Relaxed surfaces of HfGe2 (P6222)

Miller indices refer to the conventional cell with roughly a = 5.1 Å, c = 6.9 Å. A slab's termination, or an adsorbate's site, needn't be the most stable one. Unless it was free, the lattice is the bulk crystal's, which may come from another functional.

A (10-11) slab (18 Ge and 9 Hf atoms), relaxed in r2SCAN+rVV10:
27
Lattice="5.0838 0 0 2.5419 8.267 0 0 0 26.1966" pbc="T T F"
Ge 3.783 6.457 7.809
Ge 5.14 4.245 8.113
Ge 3.706 1.503 8.801
Hf 6.352 7.052 8.792
Hf 2.59 4.034 9.329
Hf 1.229 0.795 9.922
Ge 3.878 6.358 10.269
Ge 5.109 3.178 10.508
Ge 3.81 0.048 11.223
Ge 6.317 5.561 11.203
Ge 2.544 2.36 11.805
Hf 3.809 4.729 12.461
Ge 3.842 7.563 12.531
Hf 5.061 1.603 13.098
Ge 1.3 3.911 13.665
Hf 6.351 6.745 13.736
Ge 2.544 0.847 14.391
Ge 3.81 3.159 14.974
Ge 3.775 5.912 14.993
Ge 0.025 0.028 15.688
Ge 6.42 5.116 15.927
Hf 1.229 2.412 16.274
Hf 5.132 7.439 16.868
Ge 3.706 1.704 17.396
Hf 3.81 4.422 17.404
Ge 2.598 7.229 18.083
Ge 6.325 5.017 18.388

A (11-21) slab (30 Ge and 15 Hf atoms), relaxed in r2SCAN+rVV10:
45
Lattice="8.6489 0 0 4.1666 7.5792 0 0 0 25.3863" pbc="T T F"
Ge 8.262 5.792 7.429
Ge 1.496 0.59 7.738
Ge 7.66 1.374 7.769
Hf 9.722 3.264 7.768
Ge 4.83 5.846 7.769
Hf 6.529 3.785 8.006
Ge 3.81 2.996 8.331
Ge 10.869 5.603 8.311
Hf 5.208 0.503 8.382
Hf 6.841 6.553 9.879
Ge 8.303 4.104 10.018
Ge 1.223 1.512 10.121
Ge 4.915 4.595 10.237
Hf 12.09 7.133 10.168
Ge 6.495 2.077 10.265
Ge 3.795 1.401 10.626
Hf 2.317 3.891 10.694
Ge 9.467 6.412 10.745
Hf 8.279 2.325 12.312
Ge 6.815 4.871 12.252
Ge 5.299 7.358 12.301
Ge 6.447 0.313 12.693
Hf 4.924 2.888 12.693
Ge 3.403 5.461 12.693
Ge 2.276 2.187 13.134
Ge 9.476 4.713 13.086
Hf 7.968 7.256 13.075
Ge 8.297 0.605 14.642
Hf 5.301 5.656 14.692
Ge 6.771 3.161 14.761
Ge 4.878 1.121 15.121
Ge 3.432 3.718 15.149
Hf 10.568 6.233 15.218
Ge 7.913 5.469 15.265
Ge 2.231 0.513 15.368
Hf 9.438 2.974 15.507
Hf 6.877 1.49 17.005
Ge 5.366 3.917 17.055
Ge 3.847 6.565 17.075
Hf 3.365 1.914 17.38
Ge 11.027 4.396 17.617
Ge 8.59 4.785 17.649
Hf 6.45 6.444 17.618
Ge 9.1 7.34 17.617
Ge 0.771 1.362 17.957

A (10-10) slab (36 Ge and 18 Hf atoms), relaxed in r2SCAN+rVV10:
54
Lattice="6.9971 0 0 0 10.1676 0 0 0 28.2081" pbc="T T F"
Hf 4.664 7.634 7.756
Ge 2.169 6.66 8.052
Ge 0.158 8.611 8.07
Ge 2.695 1.497 8.686
Ge 6.624 3.608 8.712
Ge 4.602 5.147 8.885
Ge 4.72 10.13 8.889
Hf 0.053 1.119 9.656
Hf 2.289 3.979 9.663
Hf 6.956 6.295 9.691
Hf 2.379 8.964 9.688
Ge 4.661 2.542 10.547
Ge 4.662 7.624 10.545
Ge 2.325 6.44 11.147
Ge 0 8.824 11.124
Ge 2.277 1.263 11.246
Ge 0.069 3.822 11.265
Hf 4.688 0.011 11.852
Hf 4.643 5.079 11.859
Ge 6.979 1.299 12.587
Ge 2.365 3.791 12.607
Ge 6.993 6.384 12.629
Ge 2.332 8.871 12.608
Ge 4.66 2.549 13.412
Ge 4.672 7.618 13.371
Hf 2.317 1.271 14.104
Hf 0.02 3.796 14.09
Hf 2.318 6.355 14.104
Hf 0.02 8.913 14.118
Ge 4.672 5.092 14.837
Ge 4.66 10.16 14.796
Ge 6.979 1.243 15.621
Ge 2.332 3.838 15.6
Ge 6.993 6.326 15.579
Ge 2.365 8.918 15.602
Hf 4.643 7.63 16.349
Hf 4.688 2.531 16.356
Ge 0.069 8.887 16.943
Ge 2.277 1.279 16.962
Ge 0 3.886 17.084
Ge 2.325 6.27 17.061
Ge 4.661 0 17.661
Ge 4.662 5.086 17.663
Hf 2.379 3.746 18.521
Hf 6.956 6.415 18.517
Hf 2.289 8.73 18.545
Hf 0.053 1.423 18.553
Ge 4.72 2.579 19.32
Ge 4.602 7.563 19.323
Ge 2.695 1.045 19.522
Ge 6.624 9.102 19.496
Ge 0.158 4.098 20.139
Ge 2.169 6.05 20.156
Hf 4.664 5.076 20.452

A (22-41) slab (54 Ge and 27 Hf atoms), relaxed in r2SCAN+rVV10 with the first 27 atoms held:
81
Lattice="8.8054 0 0 4.4027 14.2231 0 0 0 25.8551" pbc="T T F"
Ge 5.126 8.949 11.286
Ge 8.082 8.955 11.251
Hf 11.007 8.952 11.269
Ge 3.679 11.244 11.703
Hf 6.604 11.247 11.686
Ge 9.529 11.25 11.668
Ge 2.956 6.43 12.103
Ge 5.85 6.43 12.103
Hf 8.805 6.43 12.103
Ge 0.724 1.61 12.537
Ge 3.679 1.617 12.502
Hf 6.604 1.613 12.519
Hf 2.201 3.908 12.936
Ge 5.126 3.911 12.919
Ge 8.082 3.905 12.954
Ge 5.85 13.315 13.353
Hf 8.805 13.315 13.353
Ge 11.761 13.315 13.353
Ge 3.679 8.501 13.752
Hf 6.604 8.498 13.77
Ge 9.529 8.495 13.787
Ge 5.126 10.796 14.169
Ge 8.082 10.789 14.204
Hf 11.007 10.793 14.187
Hf 4.403 5.976 14.604
Ge 7.358 5.976 14.604
Ge 10.253 5.976 14.604
Ge 3.668 2.539 7.487
Hf 6.523 2.596 7.786
Ge 9.05 1.546 7.894
Ge 5.027 4.817 7.918
Hf 2.154 4.662 8.084
Ge 8.167 4.869 8.11
Ge 11.499 14.083 8.211
Ge 6.215 13.895 8.275
Hf 4.453 0.117 8.437
Ge 3.626 9.396 8.675
Ge 9.35 9.253 8.927
Hf 6.582 9.42 8.909
Ge 5.113 11.627 9.184
Hf 11.011 11.637 9.255
Ge 8.209 11.714 9.263
Ge 7.208 6.856 9.465
Ge 10.41 6.922 9.492
Hf 4.389 6.912 9.561
Hf 2.204 2.073 10.013
Ge 5.063 2.114 10.124
Ge 8.094 2.151 10.201
Ge 9.495 4.347 10.423
Hf 6.595 4.369 10.437
Ge 3.698 4.374 10.473
Hf 4.405 13.754 10.708
Ge 7.322 13.769 10.82
Ge 10.303 13.813 10.817
Ge 8.073 1.148 14.946
Hf 2.222 1.164 15
Ge 5.121 1.18 15.039
Ge 3.688 3.383 15.268
Ge 9.47 3.426 15.327
Hf 6.615 3.451 15.462
Ge 10.26 12.83 15.887
Ge 7.346 12.899 15.861
Hf 4.387 12.828 15.983
Ge 8.205 8.022 16.204
Hf 11.027 8.087 16.182
Ge 5.173 8.044 16.282
Hf 6.611 10.353 16.569
Ge 3.637 10.313 16.71
Ge 9.48 10.313 16.735
Hf 8.859 5.414 17.025
Ge 2.711 5.69 17.238
Ge 6.219 5.83 17.193
Ge 0.602 0.822 17.381
Hf 6.511 0.836 17.406
Ge 4.639 3.976 17.566
Ge 3.518 0.705 17.671
Hf 2.085 3.029 17.68
Ge 7.983 3.024 18.065
Hf 8.798 12.449 18.232
Ge 11.464 12.453 18.195
Ge 6.137 12.602 18.203

A (10-15) slab (48 Ge and 24 Hf atoms), relaxed in r2SCAN+rVV10:
72
Lattice="5.0838 0 0 2.5419 23.0988 0 0 0 25.6755" pbc="T T F"
Ge 6.261 22.858 7.482
Ge 2.549 6.758 7.577
Ge 3.937 13.175 7.658
Hf 3.675 21.648 8.103
Hf 5.124 5.57 8.26
Hf 6.472 12.72 8.449
Ge 6.18 20.491 8.528
Ge 2.65 4.359 8.734
Ge 3.885 10.944 8.67
Ge 4 18.914 8.901
Ge 4.827 2.826 9.019
Ge 1.384 10.04 9.22
Hf 2.381 1.395 9.49
Hf 6.42 17.669 9.479
Hf 3.904 8.333 9.642
Ge 4.92 0.132 9.811
Ge 3.754 16.38 9.811
Ge 1.389 7.122 9.903
Ge 6.384 14.778 10.13
Ge 4.965 21.706 10.499
Hf 3.886 13.327 10.594
Ge 3.843 5.591 10.658
Hf 2.49 20.304 10.894
Ge 6.393 11.96 11.036
Hf 1.247 4.218 11.071
Ge 3.859 10.537 11.366
Ge 5.08 18.976 11.412
Ge 3.795 2.771 11.486
Hf 1.317 9.076 11.832
Ge 1.196 1.445 11.941
Ge 2.569 17.544 11.888
Hf 5.134 16.145 12.191
Ge 3.81 7.702 12.295
Hf 3.761 0.063 12.372
Ge 2.559 14.725 12.562
Ge 1.249 6.341 12.793
Ge 3.791 21.703 12.883
Ge 5.102 13.32 13.113
Hf 3.76 4.882 13.304
Ge 6.352 20.342 13.381
Hf 2.593 11.899 13.484
Ge 1.195 3.501 13.734
Ge 5.112 10.502 13.788
Hf 3.859 18.969 13.843
Ge 3.794 2.175 14.189
Ge 2.538 9.069 14.264
Ge 6.402 17.507 14.31
Hf 1.247 0.728 14.605
Ge 3.85 16.085 14.639
Hf 5.031 7.741 14.781
Ge 6.385 22.454 15.017
Hf 6.428 14.717 15.082
Ge 2.422 6.338 15.177
Ge 3.842 13.267 15.545
Ge 3.931 20.922 15.774
Ge 4.919 4.813 15.865
Ge 6.295 11.667 15.863
Hf 6.446 19.711 16.034
Hf 2.38 3.55 16.186
Hf 3.878 10.376 16.196
Ge 3.925 18.004 16.455
Ge 4.825 2.118 16.656
Ge 1.457 9.132 16.775
Ge 2.65 0.585 16.942
Ge 6.426 17.1 17.006
Ge 3.636 7.554 17.147
Hf 3.931 15.325 17.226
Hf 2.581 22.473 17.416
Hf 1.131 6.397 17.572
Ge 6.48 14.869 18.018
Ge 5.091 21.284 18.1
Ge 3.716 5.189 18.193

A (21-32) slab (42 Ge and 21 Hf atoms), relaxed in r2SCAN+rVV10 with the first 23 atoms held:
63
Lattice="8.6489 0 0 -2.6724 12.0498 0 0 0 25.5052" pbc="T T F"
Ge 7.127 4.516 11.027
Hf 5.229 6.522 11.01
Hf 4.09 9.768 11.26
Hf -0.038 6.99 11.511
Ge -1.915 9.015 11.514
Ge 8.256 0.18 11.775
Ge 1.445 9.464 11.994
Ge -0.442 11.457 12.008
Ge 1.101 2.686 12.248
Hf 3.735 1.901 12.513
Ge 2.96 11.945 12.53
Hf 2.595 5.147 12.763
Hf 7.116 2.369 13.014
Ge 5.24 4.394 13.017
Ge 4.09 7.609 13.278
Ge -0.049 4.843 13.497
Ge 6.713 6.836 13.511
Ge 5.584 10.115 13.751
Ge 1.466 7.324 14.033
Hf -0.431 9.33 14.015
Hf 1.101 0.526 14.266
Hf 2.95 9.797 14.516
Ge 1.073 11.823 14.52
Ge -0.373 4.282 7.732
Ge 2.237 0.844 7.867
Ge 4.637 1.649 7.981
Hf 2.178 3.664 8.12
Ge 3.686 5.905 8.285
Hf 1.053 6.793 8.438
Hf 5.674 4.152 8.564
Ge 3.212 8.436 8.729
Ge 7.093 6.63 9.014
Ge 5.657 8.832 8.969
Ge 4.164 11.887 9.347
Hf -1.855 11.212 9.537
Ge 0.086 9.143 9.597
Hf -0.398 2.317 9.759
Hf 1.422 11.677 9.983
Ge 2.235 1.702 10.205
Ge 1.018 4.764 10.308
Ge 5.611 2.031 10.452
Ge 3.7 4.077 10.462
Ge 2.556 7.296 10.92
Ge 2.615 2.925 14.809
Ge 7.118 0.159 14.96
Ge 5.259 2.196 15.028
Ge 4.12 5.461 15.034
Ge -0.002 2.79 15.61
Hf 6.665 4.662 15.561
Hf 5.491 7.968 15.745
Ge -0.555 7.003 15.899
Hf 1.538 5.147 16.014
Ge -1.604 10.444 16.237
Ge 2.375 7.758 16.467
Ge 1.074 9.959 16.698
Ge 2.665 0.96 16.862
Hf 5.308 0.124 16.954
Ge 4.442 10.145 17.025
Hf 4.063 3.393 17.181
Hf -0.069 0.61 17.33
Ge 4.258 6.097 17.428
Ge 6.59 2.501 17.508
Ge 1.294 2.928 17.866

A (21-31) slab (42 Ge and 21 Hf atoms), relaxed in r2SCAN+rVV10 with the first 24 atoms held:
63
Lattice="8.6489 0 0 1.1783 11.1851 0 0 0 26.0965" pbc="T T F"
Ge 3.409 6.345 11.019
Hf 7.94 8.192 11.023
Hf 8.295 3.229 11.293
Ge 0.786 5.732 11.544
Hf 4.914 3.86 11.562
Ge 1.129 0.77 11.847
Ge 6.418 1.374 12.106
Ge 2.28 3.248 12.121
Ge 3.823 9.469 12.357
Hf 3.774 0.788 12.642
Ge 9.07 10.126 12.638
Hf 5.306 7.01 12.911
Hf 1.925 7.64 13.181
Ge 6.446 9.513 13.162
Ge 6.79 4.551 13.466
Ge 3.43 5.155 13.725
Ge 7.94 7.028 13.74
Ge 8.305 2.065 13.976
Ge 4.903 2.721 14.257
Hf 0.786 4.568 14.261
Hf 2.318 10.791 14.53
Hf 6.408 0.236 14.8
Ge 2.28 2.108 14.781
Ge 3.802 8.332 15.085
Ge 5.196 9.402 7.358
Hf 5.17 0.52 8.061
Ge 1.751 9.475 8.061
Hf 6.737 6.969 8.242
Ge 7.787 9.414 8.336
Hf 3.518 7.5 8.415
Ge 8.055 4.511 8.688
Ge 0.835 6.797 8.801
Ge 4.819 5.132 8.932
Ge 1.117 1.944 9.127
Ge 6.597 2.433 9.253
Hf 2.223 4.408 9.48
Hf 3.84 10.618 9.67
Hf 7.938 0.042 9.887
Ge 3.712 1.948 9.92
Ge 5.301 8.237 10.286
Ge 1.968 8.74 10.531
Ge 6.451 10.643 10.608
Ge 6.835 5.651 10.735
Ge 4.957 10.781 15.307
Ge 9.081 8.98 15.408
Ge 5.281 5.821 15.466
Hf 6.433 8.319 15.838
Ge 1.953 6.468 15.904
Hf 6.854 3.378 16.113
Ge 7.969 5.961 16.281
Hf 3.432 4.026 16.487
Ge 8.325 0.902 16.66
Ge 4.828 1.638 16.803
Ge 0.83 3.444 17.061
Hf 2.279 0.895 17.341
Ge 2.383 9.55 17.265
Ge 7.804 10.18 17.529
Hf 3.946 7.214 17.68
Ge 5.217 9.945 17.843
Ge 5.8 5.185 17.886
Hf 9.04 7.789 17.981
Ge 1.886 5.566 18.352
Ge 6.433 7.663 18.752

A (10-14) slab (42 Ge and 21 Hf atoms), relaxed in r2SCAN+rVV10:
63
Lattice="5.0838 0 0 0 18.95 0 0 0 26.3871" pbc="T T F"
Ge 1.371 17.342 7.259
Ge 5.078 11.116 7.709
Ge 1.217 4.065 8.004
Hf 3.908 16.953 8.097
Hf 2.594 9.965 8.459
Ge 1.333 15.233 8.493
Hf 3.719 2.983 8.685
Ge 0.133 8.816 9.027
Ge 3.922 14.38 9.149
Ge 1.068 1.789 9.231
Ge 2.296 7.28 9.379
Ge 3.915 0.247 9.528
Hf 1.37 12.754 9.682
Hf 4.973 5.828 9.93
Ge 3.935 11.585 10.053
Hf 1.321 17.772 10.167
Ge 2.413 4.598 10.316
Ge 3.828 16.449 10.757
Ge 1.328 10.129 10.875
Ge 4.986 3.108 11.097
Hf 3.807 8.748 11.339
Ge 1.311 15.05 11.261
Hf 2.52 1.714 11.52
Ge 1.277 7.338 11.835
Hf 3.844 13.666 11.854
Ge 5.055 0.332 12.039
Ge 3.772 6.037 12.357
Ge 1.248 12.339 12.408
Ge 2.521 17.948 12.648
Hf 1.251 4.668 12.855
Ge 3.816 10.994 12.94
Hf 0.002 16.581 13.194
Ge 3.816 3.218 13.447
Hf 1.251 9.543 13.532
Ge 2.521 15.213 13.739
Ge 1.248 1.872 13.979
Ge 3.772 8.174 14.03
Ge 5.055 13.879 14.348
Hf 3.844 0.546 14.533
Ge 1.277 6.873 14.552
Hf 2.52 12.497 14.867
Hf 3.807 5.463 15.048
Ge 1.311 18.112 15.126
Ge 4.986 11.104 15.29
Ge 1.328 4.082 15.512
Ge 3.828 16.713 15.63
Ge 2.413 9.614 16.071
Hf 1.321 15.389 16.22
Ge 3.935 2.626 16.334
Hf 4.973 8.384 16.457
Hf 1.37 1.457 16.705
Ge 3.915 13.965 16.859
Ge 2.296 6.932 17.008
Ge 1.068 12.422 17.156
Ge 3.922 18.782 17.238
Ge 0.133 5.396 17.36
Hf 3.719 11.229 17.702
Hf 2.594 4.247 17.928
Ge 1.333 17.928 17.894
Hf 3.908 16.209 18.29
Ge 1.217 10.146 18.383
Ge 5.078 3.095 18.678
Ge 1.371 15.819 19.128

A (0001) slab (12 Ge and 6 Hf atoms), relaxed in r2SCAN+rVV10:
18
Lattice="5.0838 0 0 -2.5419 4.4027 0 0 0 26.6618" pbc="T T F"
Ge 3.777 0.747 7.478
Hf 1.271 2.201 7.545
Ge -1.235 3.656 7.478
Ge 1.231 0.71 9.815
Ge 1.31 3.692 9.815
Hf -1.271 2.201 9.852
Hf 2.542 0 12.145
Ge 0.006 1.447 12.175
Ge 2.536 2.955 12.175
Ge 3.828 0.719 14.487
Hf 1.271 2.201 14.517
Ge -1.286 3.684 14.487
Ge 1.231 0.711 16.847
Hf -1.271 2.201 16.81
Ge 1.311 3.691 16.847
Hf 2.542 0 19.117
Ge 0.007 1.505 19.184
Ge 2.535 2.898 19.184

A (11-20) slab (60 Ge and 30 Hf atoms), relaxed in r2SCAN+rVV10:
90
Lattice="6.9971 0 0 0 17.6109 0 0 0 27.7095" pbc="T T F"
Hf 0.012 0.016 7.617
Ge 6.795 2.645 7.801
Ge 0.199 14.988 7.792
Ge 4.614 0.712 8.589
Ge 2.408 16.906 8.561
Ge 2.09 5.419 8.683
Ge 4.873 12.233 8.702
Ge 4.551 3.847 8.764
Ge 2.461 13.787 8.78
Hf 2.35 2.255 8.908
Hf 4.666 15.376 8.912
Hf 4.424 6.691 8.952
Ge 1.996 8.233 8.967
Ge 4.959 9.404 8.965
Hf 2.549 10.943 8.963
Ge 6.954 7.131 9.886
Ge 0.019 10.486 9.875
Hf 6.935 4.36 9.994
Hf 0.068 13.261 9.966
Ge 0.01 1.402 10.08
Ge 0.033 16.237 10.056
Hf 4.642 2.206 11.247
Ge 2.35 0.731 11.307
Ge 2.284 3.72 11.337
Hf 2.33 6.625 11.349
Ge 4.73 13.894 11.336
Hf 2.373 15.417 11.258
Ge 4.684 16.879 11.304
Ge 4.612 5.095 11.37
Ge 4.592 8.127 11.374
Ge 2.369 9.508 11.391
Hf 4.648 10.994 11.359
Ge 2.375 12.531 11.383
Hf 6.979 8.81 12.482
Ge 0.037 11.751 12.533
Ge 6.977 2.967 12.611
Ge 6.949 5.877 12.555
Ge 0.037 14.631 12.579
Hf 0.025 17.601 12.59
Hf 2.325 2.202 13.835
Ge 4.672 3.674 13.79
Ge 2.285 5.12 13.786
Ge 4.678 12.476 13.846
Ge 2.363 13.957 13.844
Ge 4.678 0.732 13.863
Hf 4.64 6.604 13.855
Ge 2.285 8.089 13.923
Ge 4.672 9.535 13.92
Hf 2.325 11.006 13.875
Hf 4.719 15.41 13.855
Ge 2.363 16.862 13.865
Ge 6.977 10.241 15.098
Hf 0.025 13.218 15.12
Ge 0.037 16.188 15.13
Ge 0.037 1.457 15.177
Hf 6.979 4.398 15.228
Ge 6.949 7.331 15.154
Ge 2.375 0.678 16.326
Ge 2.369 3.701 16.319
Ge 4.592 5.082 16.336
Ge 4.612 8.113 16.339
Hf 4.648 2.214 16.351
Hf 2.33 6.583 16.361
Ge 2.284 9.488 16.372
Ge 2.35 12.477 16.403
Ge 4.684 13.94 16.405
Ge 4.73 16.925 16.373
Hf 4.642 11.002 16.462
Hf 2.373 15.402 16.451
Ge 0.01 11.807 17.63
Hf 6.935 8.849 17.715
Ge 0.033 14.582 17.654
Hf 0.068 17.558 17.743
Ge 0.019 2.722 17.834
Ge 6.954 6.077 17.823
Hf 2.549 2.266 18.747
Ge 4.959 3.804 18.744
Ge 1.996 4.975 18.743
Hf 4.424 6.517 18.757
Hf 2.35 10.954 18.802
Hf 4.666 15.443 18.798
Ge 4.551 9.361 18.945
Ge 2.461 17.032 18.929
Ge 4.873 0.976 19.007
Ge 2.09 7.789 19.027
Ge 4.614 12.496 19.12
Ge 2.408 13.913 19.148
Ge 6.795 10.563 19.909
Ge 0.199 15.831 19.917
Hf 0.012 13.193 20.093

A (10-14) slab (42 Ge and 21 Hf atoms), relaxed in r2SCAN+rVV10 with the first 24 atoms held:
63
Lattice="5.0838 0 0 0 18.95 0 0 0 26.1048" pbc="T T F"
Ge 0 3.067 11.034
Hf 3.813 8.721 11.297
Ge 1.289 15.047 11.293
Hf 2.542 1.722 11.568
Ge 1.289 7.348 11.843
Hf 3.813 13.674 11.839
Ge 0 0.378 12.102
Ge 3.795 6.003 12.377
Ge 1.253 12.3 12.385
Ge 2.542 17.926 12.659
Hf 1.271 4.629 12.923
Ge 3.831 10.956 12.919
Hf 0 16.581 13.194
Ge 3.831 3.256 13.468
Hf 1.271 9.582 13.465
Ge 2.542 15.236 13.728
Ge 1.253 1.911 14.003
Ge 3.795 8.209 14.01
Ge 0 13.834 14.285
Hf 3.813 0.538 14.548
Ge 1.289 6.864 14.544
Hf 2.542 12.489 14.819
Hf 3.813 5.491 15.09
Ge 1.289 18.114 15.094
Ge 1.299 17.413 7.293
Ge 1.077 3.561 7.453
Ge 4.958 11.299 7.659
Hf 3.837 16.991 8.116
Ge 2.617 5.373 8.334
Hf 2.493 10.129 8.38
Ge 1.259 15.299 8.539
Hf 3.731 2.887 8.686
Ge 5.077 8.974 8.906
Ge 3.863 14.41 9.145
Ge 1.162 1.69 9.181
Ge 2.221 7.556 9.315
Ge 3.823 0.194 9.648
Hf 1.336 12.799 9.683
Hf 0.009 5.739 9.888
Ge 3.908 11.602 10.058
Hf 1.276 17.765 10.217
Ge 2.581 4.383 10.654
Ge 1.298 10.145 10.815
Ge 3.801 16.452 10.777
Ge 5.02 11.138 15.277
Ge 3.838 16.471 15.519
Ge 1.277 4.1 15.648
Ge 3.903 2.787 16.013
Ge 2.442 9.661 16.018
Hf 1.305 15.401 16.246
Hf 4.998 8.432 16.46
Hf 1.3 1.474 16.829
Ge 3.935 14.002 16.801
Ge 2.376 7.068 16.967
Ge 1.112 12.511 17.138
Hf 3.643 18.273 17.353
Ge 0.17 5.637 17.475
Hf 3.725 11.309 17.67
Ge 1.121 17.693 17.838
Hf 2.724 4.386 17.947
Ge 3.821 1.877 18.318
Ge 1.24 10.196 18.327
Ge 0.352 3.631 19.12

A (10-15) slab (48 Ge and 24 Hf atoms), relaxed in r2SCAN+rVV10 with the first 33 atoms held:
72
Lattice="5.0838 0 0 2.5419 23.0988 0 0 0 27.6667" pbc="T T F"
Ge 2.542 9.108 11.501
Hf 1.271 0.728 11.717
Ge 3.795 16.137 11.714
Hf 5.084 7.728 11.939
Hf 6.355 14.729 12.162
Ge 6.337 22.419 12.165
Ge 2.542 6.349 12.378
Ge 3.831 13.32 12.609
Ge 3.831 21.039 12.603
Ge 5.084 4.912 12.835
Ge 6.337 11.941 13.048
Hf 6.355 19.631 13.051
Hf 2.542 3.533 13.273
Hf 3.813 10.533 13.495
Ge 3.795 18.223 13.498
Ge 5.084 2.153 13.711
Ge 1.289 9.124 13.943
Ge 6.373 16.844 13.937
Ge 2.542 0.716 14.168
Ge 3.795 7.745 14.381
Hf 3.813 15.435 14.384
Hf 2.542 22.436 14.607
Hf 1.271 6.337 14.829
Ge 6.337 14.027 14.832
Ge 5.084 21.056 15.045
Ge 3.831 4.929 15.277
Ge 3.831 12.648 15.27
Ge 2.542 19.619 15.502
Ge 1.253 3.55 15.715
Hf 1.271 11.239 15.718
Hf 5.084 18.24 15.94
Hf 3.813 2.141 16.163
Ge 3.795 9.831 16.166
Ge 5.25 21.363 7.114
Hf 2.67 20.425 8.04
Ge 1.292 0.151 8.295
Ge 5.292 19.092 8.443
Ge 2.388 17.504 8.841
Hf 5.071 16.162 9.336
Hf 6.401 23.008 9.455
Ge 2.705 14.639 9.694
Ge 5.55 13.466 9.769
Ge 1.365 6.121 9.969
Ge 3.91 21.626 10.146
Ge 6.375 20.357 10.416
Hf 3.822 4.997 10.471
Hf 2.652 11.899 10.702
Hf 3.85 18.903 10.787
Ge 1.2 3.662 10.892
Ge 3.766 2.188 10.996
Ge 5.326 10.559 11.092
Ge 6.408 17.471 11.291
Ge 2.485 16.815 16.299
Ge 1.297 0.69 16.608
Ge 4.99 15.222 16.93
Hf 3.834 7.055 16.988
Ge 6.354 22.367 17.036
Ge 1.263 8.09 17.057
Hf 2.469 14.046 17.235
Hf 3.849 21.012 17.529
Ge 1.283 5.56 17.582
Ge 4.743 12.44 17.639
Ge 3.763 4.366 17.852
Ge 6.432 19.553 18.039
Ge 3.649 18.017 18.234
Hf 1.293 2.801 18.264
Hf 6.294 16.757 18.683
Ge 3.887 1.214 18.776
Ge 3.796 15.659 19.285
Ge 1.31 0.362 19.421
Hf 6.412 21.68 19.647
Ge 3.875 21.248 20.453

A (10-15) slab (72 Ge and 36 Hf atoms), relaxed in r2SCAN+rVV10 with the first 33 atoms held:
108
Lattice="5.0838 0 0 2.5419 23.0988 0 0 0 33.0013" pbc="T T F"
Ge 2.542 0.716 14.168
Ge 3.795 7.745 14.381
Hf 3.813 15.435 14.384
Hf 2.542 22.436 14.607
Hf 1.271 6.337 14.829
Ge 6.337 14.027 14.832
Ge 5.084 21.056 15.045
Ge 3.831 4.929 15.277
Ge 3.831 12.648 15.27
Ge 2.542 19.619 15.502
Ge 1.253 3.55 15.715
Hf 1.271 11.239 15.718
Hf 5.084 18.24 15.94
Hf 3.813 2.141 16.163
Ge 3.795 9.831 16.166
Ge 2.542 16.861 16.379
Ge 1.289 0.733 16.61
Ge 1.289 8.452 16.604
Ge 5.084 15.423 16.836
Ge 6.337 22.453 17.049
Hf 3.813 7.044 17.052
Hf 2.542 14.044 17.274
Ge 1.253 5.635 17.499
Hf 3.813 21.044 17.496
Ge 5.084 12.665 17.712
Ge 3.831 4.256 17.938
Ge 6.373 19.636 17.944
Ge 2.542 11.227 18.169
Hf 1.271 2.848 18.385
Ge 3.795 18.257 18.382
Hf 5.084 9.848 18.608
Ge 3.795 1.439 18.833
Hf 6.355 16.848 18.83
Ge 5.344 21.33 7.103
Hf 2.758 20.446 8.071
Ge 1.387 0.098 8.293
Ge 5.382 19.107 8.453
Ge 2.474 17.525 8.856
Hf 5.119 16.316 9.264
Ge 6.387 13.881 9.381
Hf 6.483 23.019 9.473
Ge 1.236 6.101 9.924
Ge 3.853 14.126 10.162
Ge 4 21.657 10.216
Ge 6.423 20.409 10.434
Hf 3.729 4.97 10.506
Hf 2.582 11.822 10.686
Hf 3.902 18.945 10.818
Ge 1.091 3.734 10.952
Ge 5.23 10.641 11.046
Ge 3.916 2.157 11.059
Ge 6.454 17.448 11.298
Ge 2.3 9.096 11.549
Hf 1.334 0.821 11.686
Ge 3.81 16.218 11.742
Hf 4.972 7.725 11.948
Hf 6.377 14.713 12.102
Ge 6.404 22.471 12.177
Ge 2.424 6.456 12.279
Ge 3.854 13.295 12.672
Ge 3.86 21.017 12.69
Ge 5.016 4.92 12.907
Ge 6.324 11.98 13.029
Hf 6.376 19.608 13.042
Hf 2.543 3.507 13.252
Hf 3.792 10.531 13.467
Ge 3.81 18.243 13.517
Ge 5.077 2.12 13.693
Ge 1.265 9.091 13.968
Ge 6.395 16.814 13.956
Ge 2.53 8.453 19.066
Ge 1.28 0.08 19.243
Ge 3.831 15.485 19.245
Ge 5.073 7.035 19.525
Ge 6.321 14.053 19.686
Hf 6.372 21.734 19.71
Hf 2.524 5.645 19.946
Hf 3.789 12.653 20.144
Ge 3.825 20.307 20.141
Ge 5.045 4.244 20.389
Ge 1.274 11.288 20.59
Ge 6.418 18.95 20.604
Ge 2.516 2.867 20.874
Ge 3.752 9.877 20.995
Hf 3.965 17.527 21.064
Hf 5.073 1.427 21.293
Ge 2.489 0.019 21.615
Hf 1.243 8.513 21.553
Ge 6.629 16.345 21.711
Ge 3.817 7.011 21.954
Ge 2.479 21.557 22.212
Hf 6.094 13.452 22.276
Ge 3.51 14.517 22.277
Ge 1.241 5.608 22.37
Hf 5.038 20.327 22.562
Hf 3.822 4.236 22.88
Ge 3.639 11.919 22.888
Ge 2.323 18.786 22.988
Ge 6.251 10.811 23.152
Ge 1.307 2.772 23.378
Ge 3.642 1.2 23.586
Hf 3.789 9.155 23.567
Hf 3.764 23.042 24.007
Ge 1.306 7.542 24.131
Ge 6.374 21.908 24.588
Ge 3.812 6.71 24.75
Hf 1.294 4.917 24.984
Ge 3.84 4.491 25.791
